Relaxed structures from a DFT study of Se on Si's site at the single Shockley stacking fault (4,2) on (0001) in SiC (P63mc)

They can include metastable forms and reference structures, such as a clean host or a free molecule. Learned potentials proposed many of the starting structures, and made any amorphous part.

A guest at one site (C144SeSi143), relaxed in r2SCAN:
288
Lattice="9.2357 -5.3322 0 0 10.6644 0 -1.5393 -0.8887 30.214" pbc="T T T"
Si 9.23 -0.008 -0.002
Si 3.078 5.331 -0.003
Si 6.162 5.324 -0.002
Si 1.536 7.99 0.004
Si 4.621 7.99 0.004
C 3.079 -0.451 1.72
C 4.665 -2.74 1.899
C 7.701 -2.675 1.894
C 0.012 -0.012 1.887
C 6.145 -0.012 1.887
C 7.691 2.657 1.894
C 1.461 2.758 1.888
C 4.695 2.757 1.888
C -0.027 5.325 1.896
C 3.078 5.332 1.897
C 6.183 5.325 1.896
C 1.492 7.924 1.899
Si 6.182 -3.583 2.525
Si 1.536 -0.966 2.487
Si 4.621 -0.966 2.487
Si 7.687 -0.899 2.518
Si -0.021 1.758 2.526
Si 6.178 1.758 2.526
Si 7.705 4.433 2.518
Si 1.523 4.502 2.536
Si 4.634 4.502 2.536
Si -0.026 7.082 2.525
Si 3.079 7.11 2.512
Se 3.078 1.833 2.561
C 6.166 -3.547 4.417
C 1.543 -0.878 4.397
C 4.614 -0.879 4.397
C 7.694 -0.882 4.41
C 0.002 1.785 4.412
C 6.155 1.785 4.412
C 1.534 4.469 4.422
C 4.623 4.469 4.422
C 7.699 4.45 4.41
C -0.009 7.117 4.417
C 3.078 7.122 4.41
C 3.078 1.851 4.544
Si 7.695 -4.438 5.044
Si 3.079 -1.765 5.033
Si 6.155 -1.768 5.036
Si 7.697 0.894 5.044
Si -0.003 3.569 5.04
Si 6.16 3.568 5.041
Si 1.535 6.246 5.046
Si 4.621 6.246 5.046
Si 0.002 8.897 5.036
Si 1.518 0.886 5.054
Si 4.639 0.885 5.054
Si 3.078 3.628 5.082
C 7.698 -4.434 6.93
C 3.079 -1.765 6.926
C 6.157 -1.765 6.927
C 1.54 0.9 6.934
C 4.617 0.9 6.934
C 7.695 0.899 6.93
C 0 3.566 6.928
C 6.157 3.566 6.928
C 1.539 6.238 6.934
C 4.618 6.238 6.934
C 0 8.9 6.927
C 3.079 3.588 6.956
Si 4.618 -2.651 7.562
Si 7.696 -2.655 7.56
Si -0.002 0.009 7.565
Si 3.079 0.008 7.563
Si 6.159 0.009 7.565
Si 1.539 2.683 7.565
Si 4.618 2.683 7.565
Si 7.697 2.677 7.56
Si 0.001 5.345 7.562
Si 6.157 5.345 7.562
Si 3.079 5.36 7.578
Si 1.539 8.014 7.562
C 4.618 -2.653 9.455
C 7.696 -2.656 9.453
C 0 0.011 9.456
C 3.079 0.011 9.455
C 6.157 0.011 9.456
C 1.539 2.677 9.456
C 4.618 2.677 9.456
C 7.697 2.677 9.453
C 0.001 5.343 9.455
C 3.079 5.349 9.465
C 6.157 5.343 9.455
C 1.539 8.011 9.455
Si 7.696 -4.433 10.08
Si 3.079 -1.767 10.081
Si 6.157 -1.767 10.081
Si 1.539 0.899 10.081
Si 4.618 0.899 10.081
Si 7.697 0.899 10.08
Si -0.001 3.565 10.081
Si 3.079 3.567 10.082
Si 6.158 3.565 10.081
Si 1.538 6.234 10.084
Si 4.619 6.234 10.084
Si 0 8.897 10.081
C 7.697 -4.435 11.967
C 3.079 -1.769 11.967
C 6.158 -1.769 11.967
C 1.54 0.897 11.967
C 4.618 0.897 11.967
C 7.697 0.897 11.967
C 0 3.563 11.967
C 3.079 3.563 11.967
C 6.157 3.563 11.967
C 1.538 6.23 11.969
C 4.619 6.23 11.969
C 0 8.895 11.967
Si 6.158 -3.547 12.596
Si 1.539 -0.881 12.595
Si 4.618 -0.881 12.595
Si 7.697 -0.881 12.595
Si 0 1.785 12.594
Si 3.079 1.785 12.595
Si 6.157 1.785 12.594
Si 1.539 4.452 12.595
Si 4.618 4.452 12.595
Si 7.696 4.452 12.595
Si -0.001 7.118 12.596
Si 3.079 7.118 12.595
C 6.158 -3.549 14.482
C 1.539 -0.883 14.481
C 4.618 -0.883 14.481
C 7.697 -0.883 14.481
C 0 1.783 14.481
C 3.079 1.783 14.481
C 6.157 1.783 14.481
C 1.539 4.449 14.481
C 4.618 4.449 14.481
C 7.696 4.449 14.481
C 0 7.115 14.482
C 3.079 7.115 14.482
Si 4.618 -2.661 15.108
Si 7.697 -2.661 15.108
Si 0 0.005 15.108
Si 3.079 0.005 15.108
Si 6.157 0.005 15.108
Si 1.539 2.671 15.108
Si 4.618 2.671 15.108
Si 7.696 2.671 15.108
Si 0 5.337 15.108
Si 3.079 5.337 15.108
Si 6.157 5.337 15.108
Si 1.539 8.003 15.108
C 4.618 -2.664 16.994
C 7.697 -2.663 16.994
C 0 0.003 16.994
C 3.079 0.003 16.994
C 6.157 0.003 16.994
C 1.539 2.669 16.994
C 4.618 2.669 16.994
C 7.696 2.669 16.994
C 0 5.335 16.994
C 3.079 5.335 16.994
C 6.157 5.335 16.994
C 1.539 8.001 16.994
Si 7.697 -4.441 17.626
Si 3.079 -1.775 17.626
Si 6.157 -1.775 17.626
Si 1.539 0.891 17.626
Si 4.618 0.891 17.626
Si 7.697 0.891 17.626
Si 0 3.557 17.626
Si 3.079 3.557 17.626
Si 6.157 3.557 17.626
Si 1.539 6.223 17.626
Si 4.618 6.223 17.626
Si 0 8.889 17.626
C 7.696 -4.444 19.518
C 3.079 -1.778 19.518
C 6.157 -1.778 19.518
C 1.539 0.888 19.518
C 4.618 0.888 19.518
C 7.696 0.888 19.518
C 0 3.554 19.518
C 3.078 3.554 19.518
C 6.157 3.554 19.518
C 1.539 6.22 19.518
C 4.618 6.22 19.518
C 0 8.887 19.518
Si 4.618 -2.667 20.143
Si 7.697 -2.667 20.143
Si 0 -0.001 20.143
Si 3.079 -0.001 20.143
Si 6.157 -0.001 20.143
Si 1.539 2.665 20.143
Si 4.617 2.665 20.143
Si 7.696 2.665 20.143
Si 0 5.331 20.143
Si 3.078 5.331 20.143
Si 6.157 5.331 20.143
Si 1.539 7.997 20.143
C 4.618 -2.67 22.028
C 7.697 -2.669 22.028
C 0 -0.003 22.029
C 3.078 -0.003 22.029
C 6.157 -0.004 22.028
C 1.539 2.663 22.029
C 4.617 2.663 22.028
C 7.696 2.662 22.028
C 0 5.328 22.029
C 3.078 5.328 22.029
C 6.157 5.328 22.028
C 1.539 7.995 22.028
Si 6.159 -3.56 22.659
Si 1.539 -0.893 22.661
Si 4.617 -0.893 22.661
Si 7.696 -0.893 22.661
Si 0 1.774 22.661
Si 3.078 1.774 22.661
Si 6.155 1.773 22.659
Si 1.539 4.439 22.662
Si 4.618 4.44 22.661
Si 7.697 4.44 22.661
Si 0 7.105 22.66
Si 3.079 7.105 22.66
C 6.16 -3.563 24.549
C 6.153 1.769 24.549
C 1.539 -0.895 24.552
C 4.616 -0.896 24.553
C 7.696 -0.895 24.554
C 0 1.772 24.554
C 3.078 1.772 24.554
C 1.539 4.436 24.556
C 4.618 4.437 24.554
C 7.697 4.436 24.553
C -0.001 7.102 24.55
C 3.079 7.102 24.55
Si 4.621 -2.676 25.172
Si 7.697 -2.673 25.179
Si 0.002 -0.006 25.179
Si 3.077 -0.006 25.179
Si 6.155 -0.007 25.178
Si 1.539 2.658 25.183
Si 4.617 2.659 25.179
Si 7.692 2.656 25.172
Si 0 5.326 25.179
Si 3.078 5.326 25.179
Si 6.159 5.325 25.178
Si 1.539 7.99 25.176
C 4.626 -2.682 27.052
C 7.698 -2.674 27.067
C 0.001 -0.009 27.066
C 3.077 -0.009 27.066
C 6.154 -0.01 27.066
C 1.539 2.654 27.073
C 4.615 2.658 27.067
C 7.688 2.651 27.052
C 0 5.325 27.066
C 3.078 5.325 27.066
C 6.16 5.322 27.066
C 1.539 7.99 27.059
Si 7.698 -4.453 27.692
Si 3.091 -1.793 27.676
Si 6.156 -1.789 27.691
Si 1.539 0.874 27.704
Si 4.616 0.879 27.692
Si 7.693 0.879 27.692
Si 0.001 3.55 27.692
Si 3.077 3.55 27.692
Si 6.157 3.544 27.691
Si 1.539 6.216 27.695
Si 4.62 6.211 27.692
Si -0.013 8.871 27.676
C 3.107 -1.802 29.54
C -0.029 8.863 29.54
C 7.697 -4.45 29.584
C 6.158 -1.789 29.581
C 1.539 0.857 29.618
C 4.617 0.882 29.584
C 7.692 0.875 29.579
C 6.156 3.543 29.581
C 0.001 3.551 29.582
C 3.077 3.551 29.582
C 1.539 6.216 29.584
C 4.622 6.207 29.579
Si 6.155 -3.565 30.21
Si 1.539 -0.994 30.187
Si 4.612 -0.901 30.201
Si -0.003 1.774 30.191
Si 3.081 1.774 30.191
Si 6.158 1.767 30.21
Si -1.534 9.763 30.201

A guest at one site (C144SeSi143), relaxed in r2SCAN:
288
Lattice="9.2357 -5.3322 0 0 10.6644 0 -1.5393 -0.8887 30.214" pbc="T T T"
Si 7.688 -2.666 0.002
Si 9.231 0.005 0.002
Si 7.692 2.673 -0.003
Si 4.608 7.996 -0.003
C 1.149 2.89 1.719
C 4.599 -2.687 1.895
C 7.609 -2.671 1.898
C 3.12 -0.116 1.886
C -0.004 0.015 1.886
C 6.157 -0.001 1.896
C 4.736 2.686 1.886
C 7.703 2.691 1.895
C 3.062 5.326 1.886
C 6.147 5.331 1.893
C -0.04 5.409 1.898
C 1.534 8.005 1.893
Si 6.121 -3.565 2.524
Si 1.512 -0.899 2.524
Si 4.661 -0.933 2.535
Si 7.697 -0.89 2.511
Si -0.068 1.812 2.486
Si 6.216 1.761 2.535
Si 1.474 4.484 2.486
Si 4.611 4.47 2.524
Si 7.692 4.455 2.516
Si -0.011 7.144 2.524
Si 3.065 7.106 2.516
Se 3.127 1.747 2.559
C 6.16 -3.567 4.416
C 1.547 -0.892 4.41
C 4.638 -0.907 4.421
C 7.707 -0.896 4.409
C 0.011 1.775 4.396
C 6.182 1.768 4.421
C 1.546 4.434 4.396
C 4.623 4.437 4.41
C 7.703 4.441 4.409
C 0.011 7.112 4.416
C 3.083 7.103 4.409
C 3.142 1.74 4.542
Si 7.706 -4.448 5.034
Si 3.089 -1.788 5.039
Si 6.177 -1.794 5.045
Si 7.719 0.878 5.045
Si 0.011 3.547 5.032
Si 6.17 3.549 5.039
Si 1.547 6.213 5.034
Si 4.623 6.218 5.042
Si 0.004 8.882 5.042
Si 1.526 0.87 5.052
Si 4.681 0.851 5.081
Si 3.087 3.574 5.052
C 7.707 -4.451 6.925
C 3.088 -1.784 6.927
C 6.171 -1.788 6.932
C 1.549 0.882 6.932
C 7.711 0.879 6.932
C 0.011 3.547 6.925
C 3.088 3.547 6.932
C 6.167 3.548 6.927
C 1.55 6.213 6.925
C 4.625 6.213 6.929
C 0.009 8.882 6.929
C 4.646 0.871 6.954
Si 4.629 -2.673 7.561
Si 7.709 -2.675 7.561
Si 0.006 -0.008 7.564
Si 3.093 -0.01 7.564
Si 6.181 -0.015 7.577
Si 1.546 2.661 7.562
Si 4.632 2.657 7.564
Si 7.707 2.658 7.561
Si 0.013 5.324 7.561
Si 3.087 5.328 7.564
Si 6.167 5.326 7.559
Si 1.548 7.991 7.559
C 4.627 -2.672 9.453
C 7.707 -2.674 9.454
C 0.009 -0.007 9.455
C 3.088 -0.007 9.455
C 6.172 -0.01 9.464
C 1.549 2.659 9.453
C 4.627 2.66 9.455
C 7.705 2.659 9.453
C 0.011 5.325 9.454
C 3.087 5.326 9.455
C 6.166 5.326 9.452
C 1.548 7.991 9.452
Si 7.705 -4.45 10.08
Si 3.087 -1.785 10.079
Si 6.168 -1.786 10.083
Si 1.548 0.882 10.08
Si 4.628 0.881 10.08
Si 7.708 0.882 10.083
Si 0.009 3.548 10.08
Si 3.087 3.548 10.08
Si 6.166 3.549 10.079
Si 1.548 6.215 10.08
Si 4.627 6.215 10.079
Si 0.009 8.88 10.079
C 7.703 -4.449 11.966
C 3.085 -1.783 11.965
C 6.164 -1.784 11.968
C 1.546 0.883 11.965
C 4.625 0.883 11.966
C 7.705 0.884 11.968
C 0.007 3.549 11.966
C 3.085 3.549 11.966
C 6.164 3.549 11.965
C 1.546 6.216 11.966
C 4.625 6.215 11.965
C 0.007 8.881 11.965
Si 6.164 -3.561 12.594
Si 1.546 -0.894 12.593
Si 4.625 -0.894 12.593
Si 7.703 -0.894 12.594
Si 0.006 1.772 12.593
Si 3.085 1.772 12.593
Si 6.164 1.772 12.593
Si 1.546 4.438 12.593
Si 4.624 4.438 12.593
Si 7.703 4.438 12.593
Si 0.007 7.105 12.594
Si 3.085 7.104 12.593
C 6.162 -3.56 14.481
C 1.544 -0.893 14.48
C 4.622 -0.893 14.48
C 7.701 -0.893 14.48
C 0.005 1.773 14.48
C 3.083 1.773 14.48
C 6.162 1.773 14.48
C 1.544 4.439 14.48
C 4.622 4.439 14.48
C 7.701 4.439 14.48
C 0.005 7.106 14.481
C 3.083 7.105 14.48
Si 4.622 -2.67 15.107
Si 7.701 -2.67 15.107
Si 0.004 -0.004 15.107
Si 3.083 -0.004 15.107
Si 6.161 -0.004 15.107
Si 1.544 2.662 15.107
Si 4.622 2.662 15.107
Si 7.701 2.662 15.107
Si 0.004 5.328 15.107
Si 3.083 5.328 15.107
Si 6.161 5.328 15.107
Si 1.544 7.994 15.107
C 4.62 -2.669 16.993
C 7.699 -2.669 16.993
C 0.002 -0.003 16.993
C 3.081 -0.003 16.993
C 6.159 -0.003 16.993
C 1.542 2.663 16.993
C 4.62 2.663 16.993
C 7.699 2.663 16.993
C 0.002 5.329 16.993
C 3.081 5.329 16.993
C 6.159 5.329 16.993
C 1.542 7.996 16.993
Si 7.698 -4.446 17.625
Si 3.081 -1.78 17.625
Si 6.159 -1.78 17.625
Si 1.541 0.886 17.625
Si 4.62 0.886 17.624
Si 7.698 0.886 17.625
Si 0.002 3.552 17.625
Si 3.08 3.552 17.625
Si 6.159 3.552 17.625
Si 1.541 6.218 17.625
Si 4.62 6.218 17.625
Si 0.002 8.884 17.625
C 7.696 -4.445 19.516
C 3.078 -1.779 19.516
C 6.157 -1.779 19.517
C 1.539 0.887 19.516
C 4.617 0.887 19.516
C 7.696 0.887 19.517
C 0 3.553 19.517
C 3.078 3.553 19.516
C 6.157 3.553 19.516
C 1.539 6.22 19.516
C 4.617 6.22 19.517
C 0 8.886 19.516
Si 4.617 -2.667 20.142
Si 7.696 -2.667 20.141
Si 0 -0.001 20.142
Si 3.078 -0.001 20.142
Si 6.156 -0.001 20.142
Si 1.539 2.665 20.142
Si 4.617 2.664 20.141
Si 7.695 2.665 20.141
Si -0.001 5.331 20.141
Si 3.078 5.331 20.141
Si 6.156 5.331 20.141
Si 1.539 7.997 20.141
C 4.615 -2.666 22.027
C 7.694 -2.666 22.027
C -0.002 0 22.027
C 3.076 0 22.028
C 6.154 0 22.027
C 1.537 2.666 22.027
C 4.615 2.665 22.027
C 7.693 2.667 22.027
C -0.003 5.333 22.027
C 3.075 5.332 22.027
C 6.154 5.332 22.027
C 1.537 7.999 22.027
Si 6.154 -3.554 22.658
Si 1.537 -0.888 22.66
Si 4.614 -0.888 22.661
Si 7.693 -0.888 22.658
Si -0.003 1.778 22.659
Si 3.076 1.777 22.66
Si 6.154 1.778 22.66
Si 1.536 4.443 22.659
Si 4.613 4.443 22.658
Si 7.694 4.444 22.659
Si -0.003 7.112 22.658
Si 3.075 7.11 22.66
C 6.151 -3.554 24.549
C 7.691 -0.886 24.549
C 4.61 4.443 24.548
C -0.005 7.115 24.548
C 1.535 -0.887 24.552
C 4.612 -0.887 24.554
C -0.005 1.779 24.551
C 3.074 1.778 24.552
C 6.153 1.779 24.553
C 1.533 4.444 24.551
C 7.691 4.446 24.551
C 3.074 7.11 24.553
Si 4.613 -2.665 25.178
Si 7.69 -2.664 25.174
Si -0.004 0.003 25.178
Si 3.072 0.002 25.181
Si 6.153 0.001 25.178
Si 1.534 2.666 25.178
Si 4.612 2.667 25.177
Si 7.692 2.67 25.177
Si -0.006 5.339 25.171
Si 3.072 5.332 25.177
Si 6.147 5.332 25.171
Si 1.535 8.001 25.177
C 4.613 -2.664 27.065
C 7.689 -2.664 27.057
C -0.006 0.003 27.065
C 3.069 0.004 27.072
C 6.152 0.002 27.065
C 1.532 2.668 27.065
C 4.61 2.666 27.066
C 7.689 2.672 27.065
C -0.009 5.345 27.051
C 3.069 5.333 27.065
C 6.14 5.331 27.051
C 1.534 8.003 27.066
Si 7.677 -4.448 27.675
Si 3.076 -1.776 27.691
Si 6.154 -1.777 27.693
Si 1.527 0.894 27.703
Si 4.613 0.888 27.691
Si 7.69 0.894 27.69
Si -0.007 3.572 27.675
Si 3.07 3.556 27.69
Si 6.148 3.559 27.69
Si 1.53 6.224 27.69
Si 4.608 6.222 27.69
Si -0.007 8.892 27.69
C 7.662 -4.458 29.539
C -0.006 3.59 29.539
C 3.076 -1.776 29.581
C 6.154 -1.777 29.583
C 1.513 0.903 29.617
C 4.615 0.888 29.581
C 7.687 0.897 29.577
C 3.073 3.556 29.582
C 6.147 3.558 29.58
C 1.531 6.226 29.58
C 4.604 6.223 29.577
C -0.005 8.889 29.582
Si 7.689 -6.211 30.2
Si 1.535 -0.891 30.189
Si 4.617 -0.89 30.21
Si -0.091 1.829 30.185
Si 3.077 1.78 30.189
Si 1.526 4.444 30.2
Si 4.61 4.448 30.209
Si -0.009 7.112 30.208

A guest at one site (C144SeSi143), relaxed in r2SCAN:
288
Lattice="9.2357 -5.3322 0 0 10.6644 0 -1.5393 -0.8887 30.214" pbc="T T T"
Si 4.636 2.676 0.024
Si 7.694 2.664 -0.002
Si 6.154 5.331 -0.002
C 3.094 -0.141 1.832
C 1.425 2.75 1.832
C 4.616 -2.669 1.888
C 7.677 -2.662 1.891
C -0.009 -0.005 1.879
C 6.165 0.006 1.887
C 4.707 2.718 1.857
C 7.713 2.662 1.893
C -0.003 5.332 1.888
C 3.087 5.336 1.887
C 6.161 5.348 1.893
C 1.534 7.979 1.891
Si 6.153 -3.555 2.517
Si 1.505 -0.916 2.531
Si 4.663 -0.906 2.52
Si 7.698 -0.888 2.516
Si -0.041 1.761 2.531
Si 6.146 1.794 2.505
Si 4.627 4.425 2.505
Si 7.689 4.439 2.511
Si 1.547 4.491 2.52
Si -0.002 7.106 2.517
Si 3.08 7.111 2.516
Se 2.643 1.526 2.716
C 6.156 -3.55 4.408
C 1.54 -0.905 4.42
C 4.621 -0.882 4.407
C 7.699 -0.886 4.406
C -0.014 1.786 4.42
C 6.17 1.78 4.405
C 1.547 4.443 4.407
C 7.699 4.445 4.406
C 4.627 4.453 4.405
C 0.004 7.106 4.408
C 3.083 7.11 4.406
C 3.107 1.793 4.585
Si 7.689 -4.442 5.042
Si 3.08 -1.782 5.04
Si 6.165 -1.778 5.038
Si 7.703 0.89 5.033
Si -0.003 3.558 5.04
Si 6.159 3.556 5.033
Si 1.543 6.228 5.038
Si 4.622 6.226 5.033
Si -0.003 8.88 5.042
Si 1.507 0.87 5.051
Si 4.671 0.882 5.063
Si 3.1 3.604 5.063
C 7.693 -4.446 6.929
C 3.081 -1.777 6.927
C 6.159 -1.777 6.925
C 1.527 0.881 6.942
C 4.623 0.884 6.941
C 7.697 0.887 6.925
C 0.002 3.557 6.927
C 3.077 3.561 6.941
C 6.157 3.554 6.925
C 1.54 6.223 6.925
C 4.617 6.222 6.925
C -0.004 8.885 6.929
Si 4.62 -2.666 7.558
Si 7.698 -2.668 7.557
Si -0.007 -0.004 7.568
Si 3.075 -0.002 7.561
Si 6.163 -0.004 7.566
Si 1.536 2.664 7.561
Si 4.62 2.667 7.561
Si 7.695 2.664 7.559
Si 0.001 5.333 7.558
Si 3.078 5.339 7.566
Si 6.155 5.331 7.559
Si 1.539 8 7.557
C 4.619 -2.666 9.452
C 7.697 -2.667 9.451
C -0.004 -0.003 9.458
C 3.078 0 9.454
C 6.16 -0.002 9.456
C 1.539 2.666 9.454
C 4.618 2.666 9.453
C 7.695 2.665 9.452
C 0.001 5.333 9.452
C 3.079 5.335 9.456
C 6.155 5.332 9.452
C 1.539 7.999 9.451
Si 7.694 -4.444 10.078
Si 3.079 -1.778 10.077
Si 6.158 -1.779 10.078
Si 1.538 0.888 10.077
Si 4.618 0.888 10.077
Si 7.698 0.888 10.078
Si 0 3.555 10.077
Si 3.078 3.555 10.077
Si 6.157 3.554 10.077
Si 1.539 6.222 10.078
Si 4.618 6.222 10.078
Si -0.001 8.885 10.078
C 7.695 -4.443 11.965
C 3.079 -1.778 11.964
C 6.157 -1.778 11.965
C 1.539 0.888 11.964
C 4.618 0.888 11.964
C 7.697 0.888 11.965
C 0 3.555 11.964
C 3.079 3.555 11.964
C 6.157 3.555 11.964
C 1.539 6.221 11.965
C 4.618 6.221 11.965
C 0 8.886 11.965
Si 6.157 -3.555 12.592
Si 1.539 -0.889 12.591
Si 4.618 -0.889 12.591
Si 7.696 -0.889 12.591
Si 0 1.777 12.591
Si 3.078 1.777 12.59
Si 6.157 1.777 12.591
Si 1.539 4.443 12.591
Si 4.618 4.443 12.591
Si 7.696 4.443 12.591
Si 0 7.109 12.592
Si 3.078 7.11 12.591
C 6.157 -3.555 14.479
C 1.539 -0.889 14.478
C 4.618 -0.889 14.478
C 7.696 -0.889 14.478
C 0 1.777 14.478
C 3.079 1.777 14.478
C 6.157 1.777 14.478
C 1.539 4.443 14.478
C 4.618 4.443 14.478
C 7.696 4.443 14.478
C 0 7.109 14.479
C 3.079 7.11 14.478
Si 4.618 -2.666 15.104
Si 7.696 -2.666 15.104
Si 0 0 15.104
Si 3.079 0 15.104
Si 6.157 0 15.104
Si 1.539 2.666 15.104
Si 4.618 2.666 15.104
Si 7.696 2.666 15.104
Si 0 5.332 15.104
Si 3.079 5.332 15.104
Si 6.157 5.332 15.104
Si 1.539 7.998 15.104
C 4.618 -2.666 16.991
C 7.697 -2.666 16.991
C 0 0 16.991
C 3.079 0 16.99
C 6.157 0 16.991
C 1.539 2.666 16.99
C 4.618 2.666 16.99
C 7.696 2.666 16.991
C 0 5.332 16.991
C 3.079 5.332 16.991
C 6.157 5.332 16.991
C 1.539 7.998 16.991
Si 7.697 -4.444 17.622
Si 3.079 -1.777 17.622
Si 6.157 -1.778 17.622
Si 1.539 0.889 17.621
Si 4.618 0.889 17.621
Si 7.696 0.889 17.622
Si 0 3.555 17.622
Si 3.079 3.555 17.621
Si 6.157 3.555 17.622
Si 1.539 6.221 17.622
Si 4.618 6.221 17.622
Si 0 8.887 17.622
C 7.697 -4.444 19.514
C 3.079 -1.777 19.514
C 6.157 -1.777 19.514
C 1.539 0.889 19.514
C 4.618 0.889 19.514
C 7.697 0.889 19.514
C 0 3.555 19.514
C 3.079 3.555 19.514
C 6.157 3.555 19.514
C 1.54 6.221 19.514
C 4.618 6.221 19.514
C 0 8.887 19.514
Si 4.618 -2.666 20.138
Si 7.697 -2.666 20.138
Si 0 0 20.138
Si 3.079 0 20.138
Si 6.157 0 20.138
Si 1.54 2.666 20.138
Si 4.618 2.666 20.138
Si 7.696 2.666 20.138
Si 0 5.332 20.138
Si 3.079 5.332 20.138
Si 6.157 5.332 20.138
Si 1.54 7.998 20.138
C 4.618 -2.666 22.024
C 7.697 -2.666 22.024
C 0 0 22.024
C 3.079 0 22.024
C 6.157 0 22.024
C 1.54 2.666 22.024
C 4.618 2.666 22.024
C 7.696 2.666 22.024
C 0 5.332 22.024
C 3.079 5.332 22.024
C 6.157 5.332 22.024
C 1.54 7.999 22.024
Si 6.158 -3.555 22.655
Si 1.54 -0.889 22.656
Si 4.618 -0.889 22.656
Si 7.697 -0.889 22.655
Si 0 1.777 22.656
Si 3.079 1.777 22.656
Si 6.157 1.777 22.655
Si 1.54 4.443 22.656
Si 4.618 4.443 22.655
Si 7.697 4.444 22.656
Si 0 7.11 22.655
Si 3.079 7.11 22.655
C 6.158 -3.556 24.546
C 1.54 -0.888 24.548
C 4.618 -0.889 24.548
C 7.697 -0.889 24.547
C 0.001 1.777 24.548
C 3.079 1.777 24.548
C 6.157 1.777 24.548
C 1.54 4.443 24.548
C 4.618 4.443 24.548
C 7.697 4.444 24.549
C 0 7.111 24.546
C 3.079 7.11 24.547
Si 4.62 -2.667 25.17
Si 7.696 -2.666 25.171
Si 0.001 0 25.174
Si 3.079 0.001 25.173
Si 6.158 0 25.172
Si 1.54 2.666 25.173
Si 4.618 2.666 25.173
Si 7.696 2.666 25.172
Si 0 5.334 25.17
Si 3.079 5.333 25.172
Si 6.157 5.332 25.172
Si 1.54 7.998 25.171
C 4.622 -2.668 27.056
C 7.697 -2.666 27.058
C 0.001 0.001 27.063
C 3.079 0 27.061
C 6.159 -0.001 27.058
C 1.54 2.666 27.061
C 4.617 2.665 27.059
C 7.695 2.666 27.059
C 0 5.336 27.056
C 3.079 5.334 27.058
C 6.156 5.331 27.059
C 1.54 7.998 27.058
Si 7.693 -4.444 27.683
Si 3.084 -1.781 27.677
Si 6.158 -1.777 27.686
Si 1.543 0.89 27.692
Si 4.62 0.888 27.689
Si 7.696 0.889 27.686
Si 0 3.561 27.677
Si 3.079 3.557 27.689
Si 6.154 3.553 27.687
Si 1.54 6.222 27.686
Si 4.618 6.22 27.686
Si -0.002 8.884 27.683
C 7.693 -4.444 29.571
C 3.087 -1.783 29.56
C 6.158 -1.778 29.576
C 1.544 0.891 29.591
C 4.621 0.885 29.568
C 7.696 0.889 29.574
C 0 3.565 29.56
C 3.078 3.559 29.568
C 6.154 3.553 29.573
C 1.539 6.222 29.576
C 4.618 6.22 29.574
C -0.002 8.884 29.571
Si 6.152 -3.554 30.21
Si 1.549 -0.898 30.161
Si 4.62 -0.884 30.204
Si 7.696 -0.886 30.203
Si -0.003 1.79 30.161
Si 1.544 4.443 30.204
Si 7.691 4.44 30.203
Si -0.002 7.104 30.21
Si 3.08 7.108 30.203
